Relaxed crystal structures

Ag2CdSnS4 (Pmn21), relaxed in r2SCAN+rVV10:
{"group": "Pmn2_1", "cell": {"a": 7.991, "b": 7.172, "c": 6.75}, "sites": [["Ag", "4b", 0.2456, 0.1725, 0], ["Cd", "2a", 0, 0.3465, 0.4829], ["Sn", "2a", 0, 0.6692, -0.0134], ["S", "2a", 0, 0.3559, 0.8603], ["S", "2a", 0, 0.6726, 0.3434], ["S", "4b", 0.2433, 0.8381, 0.8723]]}

Cu2ZnGeO4 (Pmn21), relaxed in r2SCAN+rVV10:
{"group": "Pmn2_1", "cell": {"a": 6.4, "b": 5.591, "c": 5.128}, "sites": [["Cu", "4b", 0.2948, 0.1093, 0], ["Zn", "2a", 0, 0.3053, 0.5464], ["Ge", "2a", 0, 0.6281, 0.0395], ["O", "2a", 0, 0.3316, 0.9286], ["O", "2a", 0, 0.637, 0.3863], ["O", "4b", 0.2198, 0.7809, 0.9141]]}

Ag2CdGeO4 (Pmn21), relaxed in r2SCAN+rVV10:
{"group": "Pmn2_1", "cell": {"a": 6.542, "b": 6.537, "c": 5.444}, "sites": [["Ag", "4b", 0.2287, 0.1182, 0], ["Cd", "2a", 0, 0.3742, 0.5345], ["Ge", "2a", 0, 0.658, 0.0369], ["O", "2a", 0, 0.4024, 0.9369], ["O", "2a", 0, 0.672, 0.3591], ["O", "4b", 0.2203, 0.7821, 0.9247]]}

Ag2CdSiO4 (Pna21), relaxed in r2SCAN+rVV10:
{"group": "Pna2_1", "cell": {"a": 11.666, "b": 6.953, "c": 5.409}, "sites": [["Ag", "4a", 0.0917, 0.3026, 0.9747], ["Ag", "4a", 0.3668, -0.0228, 0.99], ["Cd", "4a", 0.3431, 0.5159, 0.0129], ["Si", "4a", 0.1017, 0.7841, 0.0004], ["O", "4a", 0.9728, 0.7801, 0.8812], ["O", "4a", 0.0967, 0.774, 0.3009], ["O", "4a", 0.1726, 0.5989, 0.8918], ["O", "4a", 0.1649, 0.9844, 0.9141]]}

Ag2ZnSnO4 (Pna21), relaxed in r2SCAN+rVV10:
{"group": "Pna2_1", "cell": {"a": 11.614, "b": 7.358, "c": 5.416}, "sites": [["Ag", "4a", 0.0999, 0.3044, 0.98], ["Ag", "4a", 0.3789, 1.0085, 0.9701], ["Zn", "4a", 0.3299, 0.5289, 0.0101], ["Sn", "4a", 0.0974, 0.8026, 0.0078], ["O", "4a", 0.9354, 0.7773, 0.9087], ["O", "4a", 0.1045, 0.8088, 0.3706], ["O", "4a", 0.1765, 0.5825, 0.8931], ["O", "4a", 0.1699, 1.0195, 0.8701]]}

SnO2 (I-42d), relaxed in r2SCAN+rVV10:
{"group": "I-42d", "cell": {"a": 5.787, "c": 7.457}, "sites": [["Sn", "4a", 0, 0, 0], ["O", "8d", 0.1569, 0.25, 0.125]]}

Ag2CdO(CO3) (Pmn21), relaxed in r2SCAN+rVV10:
{"group": "Pmn2_1", "cell": {"a": 5.486, "b": 7.236, "c": 5.613}, "sites": [["Ag", "4b", 0.2537, 0.0651, 0], ["Cd", "2a", 0, 0.4432, 0.5646], ["C", "2a", 0, 0.6783, 0.9931], ["O", "2a", 0, 0.5021, 0.979], ["O", "2a", 0, 0.7177, 0.4676], ["O", "4b", 0.2046, 0.7669, 0.9954]]}

Ag2ZnSnS4 (Pna21), relaxed in r2SCAN+rVV10:
{"group": "Pna2_1", "cell": {"a": 13.538, "b": 8.108, "c": 6.597}, "sites": [["Ag", "4a", 0.079, 0.2614, 0], ["Ag", "4a", 0.3381, 0.0198, 0.0077], ["Zn", "4a", 0.3354, 0.5191, -0.0086], ["Sn", "4a", 0.088, 0.7715, -0.0079], ["S", "4a", 0.9185, 0.7454, 0.8833], ["S", "4a", 0.0948, 0.7822, 0.3576], ["S", "4a", 0.1701, 0.5206, 0.8869], ["S", "4a", 0.1663, 0.0089, 0.8459]]}
